Relaxed structures: R-3m RbHoO2(10-14) on I41/amd TiO2(101)

3 cells of RbHoO2(10-14) on 4 of TiO2(101), with [20-2-1] along [010]; the film is strained by −0.4% and −0.9% in the plane and +0.6% along its normal. The learned potential PET-MAD placed the film on the substrate, for up to three pairs of terminations. DFT then relaxed up to 6 Å on each side of the interface, with the rest of the substrate held and the rest of the film rigid, and the same atoms of each slab alone.

The interface (24 Ho, 144 O, 24 Rb and 48 Ti atoms), relaxed in r2SCAN+rVV10:
240
Lattice="-7.5706 0 0 0 -10.2416 0 0 0 53.76" pbc="T T F"
O -3.79 -9.292 6.544
O -0.004 -9.292 6.544
O -5.682 -4.171 6.544
O -1.897 -4.171 6.544
O -5.68 -7.179 7.177
O -1.895 -7.179 7.177
O -3.788 -2.058 7.177
O -0.002 -2.058 7.177
Ti -3.789 -7.681 7.399
Ti -0.004 -7.681 7.399
Ti -5.682 -2.56 7.399
Ti -1.896 -2.56 7.399
O -3.788 -5.726 7.949
O -0.003 -5.726 7.949
O -5.681 -0.605 7.949
O -1.896 -0.605 7.949
Ti -5.687 -5.349 7.967
Ti -1.901 -5.349 7.967
Ti -3.794 -0.228 7.967
Ti -0.009 -0.228 7.967
O -3.787 -8.616 8.908
O -0.002 -8.616 8.908
O -5.68 -3.495 8.908
O -1.895 -3.495 8.908
O -5.679 -5.74 10.005
O -1.894 -5.74 10.005
O -3.787 -0.619 10.005
O -0.001 -0.619 10.005
Ti -7.567 -9.104 10.803
Ti -3.781 -9.104 10.803
Ti -5.674 -3.983 10.803
Ti -1.889 -3.983 10.803
O -5.678 -8.701 10.929
O -1.893 -8.701 10.929
O -3.785 -3.581 10.929
O 0 -3.581 10.929
O -3.785 -7.223 11.484
O 0 -7.223 11.484
O -5.678 -2.102 11.484
O -1.893 -2.102 11.484
Ti -5.678 -6.856 11.63
Ti -1.893 -6.856 11.63
Ti -3.785 -1.735 11.63
Ti 0 -1.735 11.63
O -3.785 -10.133 12.364
O 0 -10.133 12.364
O -5.678 -5.012 12.364
O -1.893 -5.012 12.364
O -5.678 -7.189 13.535
O -1.893 -7.189 13.535
O -3.785 -2.068 13.535
O 0 -2.068 13.535
Ti -5.678 -5.345 14.268
Ti -1.893 -5.345 14.268
Ti -3.785 -0.224 14.268
Ti 0 -0.224 14.268
O -5.678 -10.099 14.414
O -1.893 -10.099 14.414
O -3.785 -4.978 14.414
O 0 -4.978 14.414
O -3.785 -8.622 15.001
O 0 -8.622 15.001
O -5.678 -3.501 15.001
O -1.893 -3.501 15.001
Ti -5.678 -8.255 15.147
Ti -1.893 -8.255 15.147
Ti -3.785 -3.134 15.147
Ti 0 -3.134 15.147
O -5.678 -6.411 15.881
O -1.893 -6.411 15.881
O -3.785 -1.291 15.881
O 0 -1.291 15.881
O -5.678 -8.588 17.052
O -1.893 -8.588 17.052
O -3.785 -3.467 17.052
O 0 -3.467 17.052
Ti -5.678 -6.744 17.785
Ti -1.893 -6.744 17.785
Ti -3.785 -1.623 17.785
Ti 0 -1.623 17.785
O -3.785 -6.377 17.931
O 0 -6.377 17.931
O -5.678 -1.256 17.931
O -1.893 -1.256 17.931
O -3.785 -10.021 18.519
O 0 -10.021 18.519
O -5.678 -4.9 18.519
O -1.893 -4.9 18.519
Ti -5.678 -9.654 18.665
Ti -1.893 -9.654 18.665
Ti -3.785 -4.533 18.665
Ti 0 -4.533 18.665
O -5.678 -7.81 19.398
O -1.893 -7.81 19.398
O -3.785 -2.69 19.398
O 0 -2.69 19.398
O -5.678 -9.987 20.569
O -1.893 -9.987 20.569
O -3.785 -4.866 20.569
O 0 -4.866 20.569
Ti -5.678 -8.143 21.303
Ti -1.893 -8.143 21.303
Ti -3.785 -3.022 21.303
Ti 0 -3.022 21.303
O -3.788 -7.795 21.446
O -0.006 -7.798 21.435
O -5.683 -2.656 21.418
O -1.882 -2.666 21.438
O -5.688 -6.314 22.001
O -1.889 -6.318 22.05
O -7.57 -1.184 22.024
O -3.779 -1.167 21.966
Ti 0 -5.911 22.129
Ti -5.677 -0.794 22.093
Ti -1.9 -0.793 22.102
Ti -3.796 -5.918 22.258
O -5.685 -9.26 22.931
O -1.925 -9.259 22.93
O -7.535 -4.136 22.94
O -3.794 -4.096 22.935
O -7.526 -6.379 24.033
O -5.578 -1.259 23.97
O -1.925 -1.238 24.002
O -3.855 -6.327 24.098
Ti -5.7 -9.614 24.891
Ti -1.94 -9.59 24.886
O -0.019 -9.253 24.912
Ti -3.756 -4.639 24.938
Ti -0.017 -4.502 24.929
O -1.876 -4.097 24.942
O -3.829 -9.217 25.056
O -5.654 -4.184 25.121
Ti -0.043 -7.324 25.542
Ti -5.587 -2.207 25.455
Ti -1.883 -2.16 25.5
O -7.548 -2.684 25.713
O -1.871 -7.867 25.79
O -3.744 -2.656 25.781
O -5.785 -7.849 25.92
Ti -3.806 -7.466 26.139
O -5.764 -0.609 26.321
O -0.158 -5.691 26.39
O -1.892 -0.533 26.388
O -3.546 -5.647 26.48
O -3.736 -7.862 27.856
Rb -6.193 -9.41 28.549
Rb -6.108 -5.863 28.516
Rb -6.301 -2.526 28.631
Ho -2.273 -5.814 28.729
Ho -2.275 -9.553 28.773
O -3.825 -4.281 28.912
O -3.832 -0.801 28.891
O -0.927 -7.68 28.998
O -0.924 -4.197 29.085
Ho -2.544 -2.542 29.068
O -0.89 -0.917 29.152
O -2.3 -9.362 30.997
O -2.3 -5.993 30.963
Rb -4.648 -7.678 31.241
O -2.32 -2.558 31.199
Ho -0.813 -7.675 31.272
Rb -4.639 -4.284 31.421
Ho -0.8 -4.274 31.362
Rb -4.649 -0.829 31.411
Ho -0.796 -0.839 31.38
O -6.899 -9.373 31.61
O -6.901 -5.974 31.6
O -6.915 -2.564 31.619
O -0.788 -7.689 33.639
O -0.788 -4.275 33.639
O -0.788 -0.861 33.639
Ho -6.852 -9.377 33.902
Rb -3.066 -9.375 33.903
Ho -6.852 -5.963 33.902
Rb -3.066 -5.961 33.903
Ho -6.852 -2.549 33.902
Rb -3.066 -2.548 33.903
O -5.347 -7.649 34.168
O -5.347 -4.235 34.168
O -5.347 -0.821 34.168
O -6.803 -9.396 36.196
O -6.803 -5.982 36.196
O -6.803 -2.568 36.196
Ho -5.296 -7.67 36.459
Rb -1.51 -7.668 36.46
Ho -5.296 -4.256 36.459
Rb -1.51 -4.255 36.46
Ho -5.296 -0.842 36.459
Rb -1.51 -0.841 36.46
O -3.791 -9.356 36.725
O -3.791 -5.942 36.725
O -3.791 -2.528 36.725
O -5.247 -7.689 38.753
O -5.247 -4.275 38.753
O -5.247 -0.861 38.753
Rb -7.524 -9.375 39.017
Ho -3.739 -9.377 39.016
Rb -7.524 -5.961 39.017
Ho -3.739 -5.963 39.016
Rb -7.524 -2.548 39.017
Ho -3.739 -2.549 39.016
O -2.235 -7.649 39.282
O -2.235 -4.235 39.282
O -2.235 -0.821 39.282
O -3.69 -9.396 41.31
O -3.69 -5.982 41.31
O -3.69 -2.568 41.31
Rb -5.968 -7.668 41.574
Ho -2.183 -7.67 41.573
Rb -5.968 -4.255 41.574
Ho -2.183 -4.256 41.573
Rb -5.968 -0.841 41.574
Ho -2.183 -0.842 41.573
O -0.678 -9.356 41.839
O -0.678 -5.942 41.839
O -0.678 -2.528 41.839
O -2.134 -7.659 43.878
O -2.134 -4.245 43.878
O -2.134 -0.831 43.878
Rb -4.35 -9.368 44.183
Ho -0.673 -9.367 44.176
Rb -4.35 -5.955 44.183
Ho -0.673 -5.953 44.176
Rb -4.35 -2.541 44.183
Ho -0.673 -2.539 44.176
O -6.703 -7.659 44.397
O -6.703 -4.245 44.397
O -6.703 -0.831 44.397
O -0.538 -9.367 46.465
O -0.538 -5.954 46.465
O -0.538 -2.54 46.465
Ho -6.537 -7.659 46.578
Ho -6.537 -4.245 46.578
Ho -6.537 -0.831 46.578
O -5.14 -9.367 46.852
O -5.14 -5.953 46.852
O -5.14 -2.539 46.852
Rb -2.794 -7.659 47.161
Rb -2.794 -4.245 47.161
Rb -2.794 -0.831 47.161

The strained slab of R-3m RbHoO2(10-14) alone (24 Ho, 48 O and 24 Rb atoms), relaxed in r2SCAN+rVV10:
96
Lattice="-7.5706 0 0 0 -10.2416 0 0 0 32" pbc="T T F"
Rb -6.247 -9.384 6.711
Rb -6.247 -5.97 6.712
Rb -6.247 -2.556 6.706
O -3.875 -7.676 6.965
O -3.875 -4.262 6.965
O -3.875 -0.849 6.965
Ho -2.49 -9.383 7.236
Ho -2.49 -5.969 7.236
Ho -2.49 -2.555 7.236
O -0.943 -7.677 7.334
O -0.942 -4.263 7.334
O -0.942 -0.849 7.334
O -2.33 -9.383 9.382
O -2.33 -5.969 9.382
O -2.33 -2.555 9.382
Rb -4.683 -7.675 9.613
Ho -0.797 -7.676 9.607
Rb -4.683 -4.261 9.613
Ho -0.797 -4.262 9.607
Rb -4.683 -0.847 9.613
Ho -0.797 -0.848 9.607
O -6.918 -9.383 9.875
O -6.918 -5.969 9.875
O -6.918 -2.555 9.876
O -0.791 -7.687 11.905
O -0.791 -4.273 11.905
O -0.791 -0.859 11.905
Ho -6.854 -9.375 12.168
Rb -3.068 -9.373 12.169
Ho -6.854 -5.961 12.168
Rb -3.068 -5.959 12.169
Ho -6.854 -2.547 12.168
Rb -3.068 -2.546 12.169
O -5.349 -7.647 12.434
O -5.349 -4.233 12.434
O -5.349 -0.819 12.434
O -6.805 -9.394 14.461
O -6.805 -5.98 14.461
O -6.805 -2.566 14.461
Ho -5.298 -7.668 14.725
Rb -1.512 -7.666 14.726
Ho -5.298 -4.254 14.725
Rb -1.512 -4.253 14.726
Ho -5.298 -0.84 14.725
Rb -1.512 -0.839 14.726
O -3.793 -9.354 14.991
O -3.793 -5.94 14.991
O -3.793 -2.526 14.991
O -5.249 -7.687 17.018
O -5.249 -4.273 17.018
O -5.249 -0.859 17.018
Rb -7.526 -9.373 17.283
Ho -3.742 -9.375 17.282
Rb -7.526 -5.959 17.283
Ho -3.742 -5.961 17.282
Rb -7.526 -2.546 17.283
Ho -3.742 -2.547 17.282
O -2.237 -7.647 17.547
O -2.237 -4.233 17.547
O -2.237 -0.819 17.547
O -3.693 -9.394 19.575
O -3.693 -5.98 19.575
O -3.693 -2.566 19.575
Rb -5.97 -7.666 19.84
Ho -2.185 -7.668 19.838
Rb -5.97 -4.253 19.84
Ho -2.185 -4.254 19.838
Rb -5.97 -0.839 19.84
Ho -2.185 -0.84 19.838
O -0.681 -9.354 20.104
O -0.681 -5.94 20.104
O -0.681 -2.526 20.104
O -2.136 -7.657 22.144
O -2.136 -4.243 22.144
O -2.136 -0.829 22.144
Rb -4.353 -9.366 22.448
Ho -0.676 -9.365 22.442
Rb -4.353 -5.952 22.448
Ho -0.676 -5.951 22.442
Rb -4.353 -2.539 22.448
Ho -0.676 -2.537 22.442
O -6.706 -7.657 22.662
O -6.706 -4.243 22.662
O -6.706 -0.829 22.662
O -0.541 -9.365 24.731
O -0.541 -5.951 24.731
O -0.541 -2.538 24.731
Ho -6.539 -7.657 24.843
Ho -6.539 -4.243 24.843
Ho -6.539 -0.829 24.843
O -5.142 -9.365 25.117
O -5.142 -5.951 25.117
O -5.142 -2.537 25.117
Rb -2.796 -7.657 25.427
Rb -2.796 -4.243 25.427
Rb -2.796 -0.829 25.427
